Relaxed structures from a DFT study of Sb on Ru's site at the coherent twin boundary on (10-12) in Ru (P63/mmc)

They can include metastable forms and reference structures, such as a clean host or a free molecule. Learned potentials proposed many of the starting structures, and made any amorphous part.

A guest at one site (Ru263Sb), relaxed in r2SCAN:
264
Lattice="8.1128 -6.3332 0 8.1128 6.3332 0 0 0 34.8499" pbc="T T T"
Ru 8.113 5.871 0.432
Ru 2.707 -0.407 0.457
Ru 5.409 -0.392 0.462
Ru 8.113 -0.396 0.463
Ru 10.817 -0.392 0.462
Ru 13.519 -0.407 0.457
Ru 5.349 -4.159 0.988
Ru 10.876 -4.159 0.988
Sb 8.113 -4.144 0.981
Ru 5.395 2.19 0.976
Ru 8.113 2.181 0.98
Ru 10.83 2.19 0.976
Ru 4.052 -2.134 2.028
Ru 12.173 -2.134 2.028
Ru 6.761 4.185 2.017
Ru 9.465 4.185 2.017
Ru 6.729 -2.084 2.057
Ru 9.497 -2.084 2.057
Ru 1.392 0.423 2.592
Ru 14.834 0.423 2.592
Ru 4.054 0.456 2.564
Ru 6.765 0.476 2.565
Ru 9.46 0.476 2.565
Ru 12.172 0.456 2.564
Ru 5.41 -3.855 3.63
Ru 10.816 -3.855 3.63
Ru 5.406 2.477 3.626
Ru 8.113 2.473 3.618
Ru 10.82 2.477 3.626
Ru 8.113 -3.84 3.693
Ru 2.694 -1.265 4.116
Ru 5.4 -1.266 4.134
Ru 8.113 -1.269 4.111
Ru 10.826 -1.266 4.134
Ru 13.532 -1.265 4.116
Ru 8.113 5.067 4.113
Ru 1.355 0.725 5.209
Ru 4.054 0.724 5.202
Ru 6.759 0.724 5.198
Ru 9.467 0.724 5.198
Ru 12.172 0.724 5.202
Ru 14.871 0.725 5.209
Ru 4.059 -3.029 5.73
Ru 12.166 -3.029 5.73
Ru 6.761 3.302 5.732
Ru 9.465 3.302 5.732
Ru 6.753 -3.023 5.753
Ru 9.472 -3.023 5.753
Ru 2.706 -1.04 6.702
Ru 5.408 -1.032 6.698
Ru 8.113 -1.027 6.702
Ru 10.818 -1.032 6.698
Ru 13.52 -1.04 6.702
Ru 8.113 5.299 6.697
Ru 8.113 -4.635 7.343
Ru 2.704 1.694 7.345
Ru 5.409 1.704 7.342
Ru 8.113 1.686 7.326
Ru 10.817 1.704 7.342
Ru 13.521 1.694 7.345
Ru 4.056 -2.743 8.649
Ru 12.169 -2.743 8.649
Ru 1.349 -0.156 8.647
Ru 4.061 -0.155 8.648
Ru 6.753 -0.153 8.65
Ru 9.472 -0.153 8.65
Ru 12.165 -0.155 8.648
Ru 14.876 -0.156 8.647
Ru 6.76 -2.742 8.656
Ru 9.465 -2.742 8.656
Ru 6.761 3.59 8.653
Ru 9.465 3.59 8.653
Ru 8.113 -4.637 9.96
Ru 2.703 1.695 9.96
Ru 5.408 1.699 9.956
Ru 8.113 1.69 9.96
Ru 10.817 1.699 9.956
Ru 13.522 1.695 9.96
Ru 2.704 -1.034 10.595
Ru 5.408 -1.033 10.599
Ru 8.113 -1.029 10.595
Ru 10.817 -1.033 10.599
Ru 13.521 -1.034 10.595
Ru 8.113 5.301 10.598
Ru 4.057 -3.03 11.566
Ru 6.761 -3.03 11.565
Ru 9.465 -3.03 11.565
Ru 12.169 -3.03 11.566
Ru 6.761 3.303 11.564
Ru 9.464 3.303 11.564
Ru 1.352 0.722 12.097
Ru 4.056 0.722 12.096
Ru 6.76 0.722 12.097
Ru 9.465 0.722 12.097
Ru 12.169 0.722 12.096
Ru 14.873 0.722 12.097
Ru 2.704 -1.269 13.173
Ru 5.409 -1.268 13.174
Ru 8.113 -1.269 13.174
Ru 10.817 -1.268 13.174
Ru 13.521 -1.269 13.173
Ru 8.113 5.064 13.174
Ru 5.408 -3.859 13.669
Ru 8.113 -3.858 13.667
Ru 10.817 -3.859 13.669
Ru 5.408 2.475 13.668
Ru 8.113 2.476 13.668
Ru 10.817 2.475 13.668
Ru 1.352 0.457 14.724
Ru 4.056 0.456 14.725
Ru 6.761 0.457 14.725
Ru 9.465 0.457 14.725
Ru 12.169 0.456 14.725
Ru 14.874 0.457 14.724
Ru 4.056 -2.137 15.264
Ru 6.761 -2.137 15.265
Ru 9.465 -2.137 15.265
Ru 12.169 -2.137 15.264
Ru 6.761 4.197 15.264
Ru 9.465 4.197 15.264
Ru 5.408 -4.145 16.301
Ru 8.113 -4.146 16.301
Ru 10.817 -4.145 16.301
Ru 5.409 2.188 16.301
Ru 8.113 2.188 16.301
Ru 10.817 2.188 16.301
Ru 2.704 -0.396 16.82
Ru 5.409 -0.396 16.82
Ru 8.113 -0.396 16.82
Ru 10.817 -0.396 16.82
Ru 13.521 -0.396 16.82
Ru 8.113 5.937 16.819
Ru 4.056 -2.416 17.885
Ru 6.76 -2.416 17.885
Ru 9.465 -2.416 17.885
Ru 12.169 -2.416 17.885
Ru 6.761 3.917 17.885
Ru 9.465 3.917 17.885
Ru 6.761 -5.001 18.404
Ru 9.465 -5.001 18.404
Ru 4.056 1.333 18.404
Ru 6.761 1.332 18.404
Ru 9.465 1.332 18.404
Ru 12.169 1.333 18.404
Ru 2.704 -0.676 19.441
Ru 5.409 -0.676 19.441
Ru 8.113 -0.676 19.441
Ru 10.817 -0.676 19.441
Ru 13.521 -0.676 19.441
Ru 8.113 5.657 19.441
Ru 5.408 -3.269 19.981
Ru 8.113 -3.269 19.981
Ru 10.817 -3.269 19.981
Ru 5.409 3.064 19.981
Ru 8.113 3.064 19.981
Ru 10.817 3.064 19.981
Ru 1.352 1.045 21.037
Ru 4.057 1.045 21.038
Ru 6.76 1.045 21.037
Ru 9.465 1.045 21.037
Ru 12.169 1.045 21.038
Ru 14.874 1.045 21.037
Ru 4.056 -1.544 21.531
Ru 6.76 -1.544 21.531
Ru 9.465 -1.544 21.531
Ru 12.169 -1.544 21.531
Ru 6.761 4.789 21.532
Ru 9.465 4.789 21.532
Ru 5.409 -3.534 22.61
Ru 8.113 -3.534 22.61
Ru 10.817 -3.534 22.61
Ru 5.408 2.799 22.609
Ru 8.113 2.799 22.61
Ru 10.817 2.799 22.609
Ru 8.113 -6.116 23.14
Ru 2.704 0.218 23.139
Ru 5.409 0.217 23.14
Ru 8.113 0.217 23.138
Ru 10.817 0.217 23.14
Ru 13.521 0.218 23.139
Ru 4.057 -1.779 24.109
Ru 6.76 -1.78 24.108
Ru 9.466 -1.78 24.108
Ru 12.169 -1.779 24.109
Ru 6.76 4.554 24.108
Ru 9.465 4.554 24.108
Ru 6.761 -4.512 24.749
Ru 9.465 -4.512 24.749
Ru 4.056 1.821 24.75
Ru 6.761 1.82 24.749
Ru 9.465 1.82 24.749
Ru 12.169 1.821 24.75
Ru 5.409 -2.661 26.056
Ru 8.113 -2.658 26.056
Ru 10.817 -2.661 26.056
Ru 2.704 -0.07 26.061
Ru 5.409 -0.072 26.056
Ru 8.113 -0.065 26.065
Ru 10.816 -0.072 26.056
Ru 13.522 -0.07 26.061
Ru 5.41 3.674 26.056
Ru 8.113 3.673 26.055
Ru 10.816 3.674 26.056
Ru 8.113 6.263 26.055
Ru 6.762 -4.512 27.365
Ru 9.464 -4.512 27.365
Ru 4.058 1.822 27.366
Ru 6.761 1.82 27.363
Ru 9.465 1.82 27.363
Ru 12.168 1.822 27.366
Ru 4.056 -1.786 28.004
Ru 6.761 -1.786 28.007
Ru 9.465 -1.786 28.007
Ru 12.169 -1.786 28.004
Ru 6.762 4.545 28.005
Ru 9.464 4.545 28.005
Ru 8.113 -6.117 28.976
Ru 2.706 0.211 28.967
Ru 5.409 0.212 28.976
Ru 8.113 0.214 28.97
Ru 10.817 0.212 28.976
Ru 13.52 0.211 28.967
Ru 5.408 -3.536 29.503
Ru 8.113 -3.539 29.506
Ru 10.817 -3.536 29.503
Ru 5.41 2.791 29.505
Ru 8.113 2.803 29.516
Ru 10.815 2.791 29.505
Ru 4.057 -1.549 30.579
Ru 6.761 -1.547 30.583
Ru 9.464 -1.547 30.583
Ru 12.169 -1.549 30.579
Ru 6.76 4.783 30.584
Ru 9.466 4.783 30.584
Ru 1.354 1.038 31.061
Ru 4.058 1.041 31.077
Ru 6.758 1.04 31.076
Ru 9.468 1.04 31.076
Ru 12.167 1.041 31.077
Ru 14.872 1.038 31.061
Ru 5.406 -3.278 32.128
Ru 8.113 -3.278 32.132
Ru 10.82 -3.278 32.128
Ru 5.408 3.062 32.145
Ru 8.113 3.055 32.135
Ru 10.818 3.062 32.145
Ru 2.714 -0.694 32.668
Ru 5.412 -0.687 32.684
Ru 8.113 -0.682 32.68
Ru 10.813 -0.687 32.684
Ru 13.511 -0.694 32.668
Ru 8.113 5.657 32.682
Ru 6.732 -5.034 33.663
Ru 9.493 -5.034 33.663
Ru 4.06 1.323 33.711
Ru 6.763 1.327 33.72
Ru 9.463 1.327 33.72
Ru 12.166 1.323 33.711
Ru 4.061 -2.422 34.241
Ru 6.742 -2.377 34.201
Ru 9.484 -2.377 34.201
Ru 12.165 -2.422 34.241
Ru 6.759 3.9 34.232
Ru 9.467 3.9 34.232

A guest at one site (Ru263Sb), relaxed in r2SCAN:
264
Lattice="8.1128 -6.3332 0 8.1128 6.3332 0 0 0 34.8499" pbc="T T T"
Ru 2.718 -0.399 0.464
Ru 5.347 -0.389 0.452
Sb 8.113 -0.398 0.46
Ru 10.879 -0.389 0.452
Ru 13.507 -0.399 0.464
Ru 8.113 5.939 0.46
Ru 5.407 -4.152 0.978
Ru 8.113 -4.152 0.978
Ru 10.818 -4.152 0.978
Ru 5.408 2.194 0.986
Ru 10.818 2.194 0.986
Ru 8.113 2.254 1.005
Ru 4.061 -2.134 2.019
Ru 12.165 -2.134 2.019
Ru 6.756 4.214 2.032
Ru 9.469 4.214 2.032
Ru 6.741 -2.18 2.06
Ru 9.484 -2.18 2.06
Ru 1.349 0.461 2.562
Ru 4.053 0.464 2.573
Ru 6.73 0.492 2.622
Ru 9.496 0.492 2.622
Ru 12.172 0.464 2.573
Ru 14.877 0.461 2.562
Ru 8.113 -3.853 3.623
Ru 5.413 -3.848 3.619
Ru 10.812 -3.848 3.619
Ru 5.398 2.49 3.634
Ru 8.113 2.472 3.619
Ru 10.827 2.49 3.634
Ru 2.704 -1.266 4.113
Ru 5.407 -1.262 4.127
Ru 8.113 -1.261 4.121
Ru 10.819 -1.262 4.127
Ru 13.521 -1.266 4.113
Ru 8.113 5.072 4.119
Ru 1.356 0.724 5.204
Ru 4.055 0.725 5.203
Ru 6.757 0.728 5.219
Ru 9.468 0.728 5.219
Ru 12.17 0.725 5.203
Ru 14.87 0.724 5.204
Ru 4.057 -3.026 5.736
Ru 6.762 -3.026 5.733
Ru 9.464 -3.026 5.733
Ru 12.169 -3.026 5.736
Ru 6.758 3.309 5.731
Ru 9.468 3.309 5.731
Ru 2.704 -1.025 6.699
Ru 5.406 -1.034 6.704
Ru 8.113 -1.024 6.697
Ru 10.819 -1.034 6.704
Ru 13.522 -1.025 6.699
Ru 8.113 5.299 6.693
Ru 8.113 -4.63 7.34
Ru 2.704 1.7 7.339
Ru 5.406 1.705 7.345
Ru 8.113 1.697 7.334
Ru 10.82 1.705 7.345
Ru 13.522 1.7 7.339
Ru 6.759 -2.742 8.647
Ru 9.466 -2.742 8.647
Ru 1.35 -0.152 8.649
Ru 4.057 -0.153 8.65
Ru 6.761 -0.152 8.65
Ru 9.465 -0.152 8.65
Ru 12.169 -0.153 8.65
Ru 14.875 -0.152 8.649
Ru 4.059 -2.741 8.656
Ru 12.167 -2.741 8.656
Ru 6.76 3.595 8.657
Ru 9.466 3.595 8.657
Ru 8.113 -4.634 9.952
Ru 2.703 1.696 9.959
Ru 5.408 1.699 9.957
Ru 8.113 1.698 9.955
Ru 10.818 1.699 9.957
Ru 13.522 1.696 9.959
Ru 2.704 -1.033 10.596
Ru 5.409 -1.033 10.597
Ru 8.113 -1.034 10.597
Ru 10.817 -1.033 10.597
Ru 13.522 -1.033 10.596
Ru 8.113 5.299 10.596
Ru 4.056 -3.03 11.565
Ru 6.761 -3.031 11.566
Ru 9.465 -3.031 11.566
Ru 12.169 -3.03 11.565
Ru 6.761 3.303 11.565
Ru 9.465 3.303 11.565
Ru 1.352 0.722 12.096
Ru 4.057 0.721 12.096
Ru 6.761 0.721 12.096
Ru 9.464 0.721 12.096
Ru 12.169 0.721 12.096
Ru 14.874 0.722 12.096
Ru 2.704 -1.269 13.174
Ru 5.409 -1.269 13.174
Ru 8.113 -1.269 13.174
Ru 10.817 -1.269 13.174
Ru 13.521 -1.269 13.174
Ru 8.113 5.064 13.173
Ru 5.408 -3.859 13.668
Ru 8.113 -3.859 13.667
Ru 10.817 -3.859 13.668
Ru 5.408 2.474 13.667
Ru 8.113 2.474 13.668
Ru 10.817 2.474 13.667
Ru 1.352 0.455 14.724
Ru 4.056 0.455 14.724
Ru 6.761 0.455 14.724
Ru 9.465 0.455 14.724
Ru 12.169 0.455 14.724
Ru 14.873 0.455 14.724
Ru 4.056 -2.138 15.264
Ru 6.761 -2.138 15.264
Ru 9.465 -2.138 15.264
Ru 12.169 -2.138 15.264
Ru 6.761 4.195 15.264
Ru 9.465 4.195 15.264
Ru 5.409 -4.147 16.301
Ru 8.113 -4.147 16.301
Ru 10.817 -4.147 16.301
Ru 5.409 2.186 16.301
Ru 8.113 2.187 16.3
Ru 10.817 2.186 16.301
Ru 2.704 -0.398 16.819
Ru 5.408 -0.398 16.819
Ru 8.113 -0.398 16.82
Ru 10.817 -0.398 16.819
Ru 13.521 -0.398 16.819
Ru 8.113 5.935 16.82
Ru 4.057 -2.419 17.885
Ru 6.761 -2.419 17.885
Ru 9.465 -2.419 17.885
Ru 12.169 -2.419 17.885
Ru 6.761 3.915 17.885
Ru 9.465 3.915 17.885
Ru 6.761 -5.003 18.404
Ru 9.465 -5.003 18.404
Ru 4.056 1.33 18.404
Ru 6.761 1.33 18.404
Ru 9.465 1.33 18.404
Ru 12.169 1.33 18.404
Ru 2.704 -0.679 19.44
Ru 5.409 -0.679 19.441
Ru 8.113 -0.678 19.44
Ru 10.817 -0.679 19.441
Ru 13.521 -0.679 19.44
Ru 8.113 5.655 19.441
Ru 5.408 -3.272 19.98
Ru 8.113 -3.272 19.981
Ru 10.817 -3.272 19.98
Ru 5.409 3.061 19.98
Ru 8.113 3.061 19.98
Ru 10.817 3.061 19.98
Ru 1.352 1.042 21.037
Ru 4.057 1.042 21.037
Ru 6.761 1.042 21.037
Ru 9.465 1.042 21.037
Ru 12.169 1.042 21.037
Ru 14.873 1.042 21.037
Ru 4.056 -1.547 21.531
Ru 6.761 -1.547 21.531
Ru 9.465 -1.547 21.531
Ru 12.169 -1.547 21.531
Ru 6.76 4.786 21.531
Ru 9.465 4.786 21.531
Ru 5.409 -3.538 22.609
Ru 8.113 -3.537 22.608
Ru 10.817 -3.538 22.609
Ru 5.408 2.795 22.609
Ru 8.113 2.796 22.608
Ru 10.817 2.795 22.609
Ru 8.113 -6.12 23.141
Ru 2.705 0.213 23.14
Ru 5.409 0.214 23.14
Ru 8.113 0.214 23.14
Ru 10.817 0.214 23.14
Ru 13.521 0.213 23.14
Ru 4.057 -1.784 24.108
Ru 6.761 -1.783 24.108
Ru 9.465 -1.783 24.108
Ru 12.168 -1.784 24.108
Ru 6.761 4.549 24.107
Ru 9.465 4.549 24.107
Ru 6.759 -4.515 24.748
Ru 9.467 -4.515 24.748
Ru 4.057 1.819 24.747
Ru 6.761 1.819 24.748
Ru 9.465 1.819 24.748
Ru 12.169 1.819 24.747
Ru 8.113 6.259 26.047
Ru 5.409 -2.663 26.056
Ru 8.113 -2.665 26.055
Ru 10.816 -2.663 26.056
Ru 2.705 -0.073 26.058
Ru 5.409 -0.073 26.055
Ru 8.113 -0.074 26.056
Ru 10.816 -0.073 26.055
Ru 13.521 -0.073 26.058
Ru 5.409 3.672 26.056
Ru 8.113 3.672 26.057
Ru 10.817 3.672 26.056
Ru 6.761 -4.521 27.361
Ru 9.465 -4.521 27.361
Ru 4.056 1.82 27.366
Ru 6.76 1.819 27.365
Ru 9.465 1.819 27.365
Ru 12.17 1.82 27.366
Ru 4.056 -1.788 28.007
Ru 6.762 -1.784 28
Ru 9.464 -1.784 28
Ru 12.17 -1.788 28.007
Ru 6.762 4.549 28.004
Ru 9.464 4.549 28.004
Ru 8.113 -6.114 28.986
Ru 2.702 0.21 28.97
Ru 5.408 0.214 28.969
Ru 8.113 0.214 28.972
Ru 10.818 0.214 28.969
Ru 13.523 0.21 28.97
Ru 5.408 -3.538 29.507
Ru 8.113 -3.54 29.501
Ru 10.817 -3.538 29.507
Ru 5.407 2.797 29.503
Ru 8.113 2.796 29.508
Ru 10.819 2.797 29.503
Ru 6.752 -1.556 30.571
Ru 9.474 -1.556 30.571
Ru 4.058 -1.55 30.586
Ru 12.167 -1.55 30.586
Ru 6.76 4.786 30.581
Ru 9.466 4.786 30.581
Ru 1.353 1.041 31.081
Ru 4.057 1.037 31.076
Ru 6.757 1.039 31.07
Ru 9.468 1.039 31.07
Ru 12.169 1.037 31.076
Ru 14.873 1.041 31.081
Ru 5.399 -3.278 32.121
Ru 8.113 -3.269 32.142
Ru 10.827 -3.278 32.121
Ru 5.419 3.055 32.14
Ru 8.113 3.056 32.144
Ru 10.806 3.055 32.14
Ru 8.113 -0.695 32.613
Ru 2.706 -0.683 32.674
Ru 5.407 -0.685 32.675
Ru 10.819 -0.685 32.675
Ru 13.52 -0.683 32.674
Ru 8.113 5.652 32.681
Ru 6.766 -5.023 33.718
Ru 9.46 -5.023 33.718
Ru 4.056 1.328 33.721
Ru 12.17 1.328 33.721
Ru 6.72 1.364 33.69
Ru 9.506 1.364 33.69
Ru 6.732 -2.469 34.204
Ru 9.494 -2.469 34.204
Ru 4.053 -2.422 34.233
Ru 12.173 -2.422 34.233
Ru 6.761 3.925 34.246
Ru 9.464 3.925 34.246
